Relaxed structures: Pm-3m SrTiO3(110) on I-42d CuGaSe2(110)

2 cells of SrTiO3(110) on 1 of CuGaSe2(110), with [1-1-1] along [1-11]; the film is strained by +1.4% and +0.0% in the plane and −0.3% along its normal. The learned potential PET-MAD placed the film on the substrate, for up to three pairs of terminations. DFT then relaxed up to 6 Å on each side of the interface, with the rest of the substrate held and the rest of the film rigid, and the same atoms of each slab alone.

The interface (12 Cu, 12 Ga, 42 O, 24 Se, 14 Sr and 14 Ti atoms), relaxed in r2SCAN+rVV10:
118
Lattice="6.7912 0 0 -2.1829 6.4309 0 0 0 56" pbc="T T F"
Se 3.39 2.473 6.78
Se -1.146 5.7 7.121
Ga 3.076 0.388 7.7
Cu 5.298 3.41 7.725
Cu 2.5 3.028 8.921
Ga 6.724 0.004 9.119
Se 0.098 2.423 9.134
Se 2.306 5.522 9.13
Se 3.437 2.401 11.065
Ga -1.067 3.226 11.089
Se -1.071 5.647 11.109
Cu 1.205 6.423 11.075
Cu 0 0 13.068
Se 0.021 2.399 13.083
Ga 2.304 3.215 13.068
Se 2.343 5.639 13.053
Ga 3.396 0 15.046
Cu -1.091 3.215 15.046
Se -1.07 5.615 15.031
Se 3.435 2.424 15.061
Ga 0 0 17.024
Se 0.039 2.424 17.009
Cu 2.304 3.215 17.024
Se 2.326 5.615 17.039
Cu 3.396 0 19.002
Se 3.417 2.399 18.986
Ga -1.091 3.215 19.002
Se -1.052 5.639 19.017
Cu 0 0 20.98
Se 0.021 2.399 20.995
Ga 2.304 3.215 20.98
Se 2.343 5.639 20.964
Se -1.07 5.615 22.942
Ga 3.396 0 22.957
Se 3.435 2.424 22.973
Cu -1.091 3.215 22.957
Se 0.044 2.421 24.904
Cu 2.305 3.217 24.939
Se 2.318 5.611 24.944
Ga 4.605 6.424 24.949
Se 3.435 2.358 26.869
Ga -1.085 3.213 26.897
Cu 1.203 6.379 26.923
Se -1.077 5.64 26.953
Ga 2.345 3.295 28.791
Se 0.031 2.417 28.871
Se 2.242 5.665 28.923
Cu 4.522 6.396 28.937
O 3.065 2.674 30.42
O -1.288 5.794 30.581
Sr 3.068 0.28 31.513
Sr 5.397 3.463 31.527
Ti 6.661 0.177 31.812
O 0.815 1.846 31.875
Ti 2.13 3.447 31.874
O 3.166 5.018 31.938
O 5.128 1.174 32.733
O 0.663 4.404 32.718
O 2.998 2.695 33.244
O -1.467 5.958 33.294
O 3.186 0.142 34.426
Ti 4.412 1.785 34.37
O 5.483 3.365 34.39
Ti -0.097 5.029 34.388
Sr 0.987 1.764 34.503
Sr 3.31 4.973 34.514
O 5.54 0.916 35.661
O 1.04 4.128 35.666
O 3.282 2.529 35.845
O -1.2 5.726 35.866
Sr 3.215 0.149 37.152
Ti 6.611 0.149 37.152
O 0.972 1.757 37.152
Ti 2.124 3.364 37.152
Sr 5.519 3.364 37.152
O 3.276 4.972 37.152
O 5.489 0.953 38.527
O 3.246 2.561 38.527
O 1.002 4.168 38.527
O -1.242 5.776 38.527
O 3.215 0.149 39.903
Sr 0.972 1.757 39.903
Ti 4.367 1.757 39.903
O 5.519 3.364 39.903
Ti -0.12 4.972 39.903
Sr 3.276 4.972 39.903
O 5.489 0.953 41.278
O 3.246 2.561 41.278
O 1.002 4.168 41.278
O -1.242 5.776 41.278
Sr 3.215 0.149 42.654
Ti 6.611 0.149 42.654
O 0.972 1.757 42.654
Ti 2.124 3.364 42.654
Sr 5.519 3.364 42.654
O 3.276 4.972 42.654
O 5.489 0.953 44.029
O 3.246 2.561 44.029
O 1.002 4.168 44.029
O -1.242 5.776 44.029
O 3.206 0.155 45.403
Sr 0.996 1.746 45.368
Ti 4.417 1.73 45.416
O 5.511 3.371 45.403
Ti -0.07 4.945 45.416
Sr 3.301 4.962 45.368
O 3.087 2.677 46.613
O -1.4 5.892 46.613
O 5.314 1.076 46.92
O 0.827 4.291 46.92
Sr 3.26 0.122 48.137
Sr 5.565 3.338 48.137
Ti 0.031 0.012 48.156
O 0.846 1.846 48.248
Ti 2.335 3.228 48.156
O 3.15 5.061 48.248
O 3.46 2.407 49.201
O -1.027 5.622 49.201

The strained slab of Pm-3m SrTiO3(110) alone (42 O, 14 Sr and 14 Ti atoms), relaxed in r2SCAN+rVV10:
70
Lattice="6.7912 0 0 -2.1829 6.4309 0 0 0 32" pbc="T T F"
O 3.402 2.444 6.723
O -1.085 5.659 6.723
Sr 3.207 0.153 7.747
O 0.81 1.867 7.692
Sr 5.511 3.369 7.747
O 3.114 5.082 7.692
Ti 6.76 0.036 7.775
Ti 2.273 3.251 7.775
O 5.254 1.112 8.939
O 0.767 4.328 8.939
O 3.029 2.707 9.324
O -1.458 5.922 9.324
O 3.165 0.168 10.486
Sr 0.965 1.765 10.537
Ti 4.402 1.762 10.474
O 5.469 3.383 10.486
Ti -0.085 4.977 10.475
Sr 3.269 4.981 10.537
O 5.508 0.929 11.788
O 1.02 4.145 11.788
O 3.26 2.537 11.936
O -1.226 5.752 11.936
Sr 3.21 0.145 13.237
Ti 6.606 0.145 13.237
O 0.967 1.753 13.237
Ti 2.119 3.361 13.237
Sr 5.514 3.361 13.237
O 3.271 4.968 13.237
O 5.484 0.949 14.613
O 3.241 2.557 14.613
O 0.997 4.165 14.613
O -1.246 5.772 14.613
O 3.21 0.145 15.988
Sr 0.967 1.753 15.988
Ti 4.362 1.753 15.988
O 5.514 3.361 15.988
Ti -0.125 4.968 15.988
Sr 3.271 4.968 15.988
O 5.484 0.949 17.364
O 3.241 2.557 17.364
O 0.997 4.165 17.364
O -1.246 5.772 17.364
Sr 3.21 0.145 18.739
Ti 6.606 0.145 18.739
O 0.967 1.753 18.739
Ti 2.119 3.361 18.739
Sr 5.514 3.361 18.739
O 3.271 4.968 18.739
O 5.484 0.949 20.115
O 3.241 2.557 20.115
O 0.997 4.165 20.115
O -1.246 5.772 20.115
O 3.201 0.152 21.488
Sr 0.991 1.742 21.453
Ti 4.412 1.726 21.501
O 5.506 3.367 21.488
Ti -0.075 4.941 21.501
Sr 3.296 4.958 21.453
O 3.082 2.673 22.698
O -1.405 5.889 22.698
O 5.309 1.072 23.006
O 0.822 4.288 23.006
Ti 0.026 0.008 24.241
Sr 3.256 0.119 24.222
Ti 2.33 3.224 24.241
Sr 5.56 3.334 24.222
O 0.841 1.842 24.334
O 3.145 5.058 24.334
O 3.455 2.403 25.287
O -1.032 5.619 25.287
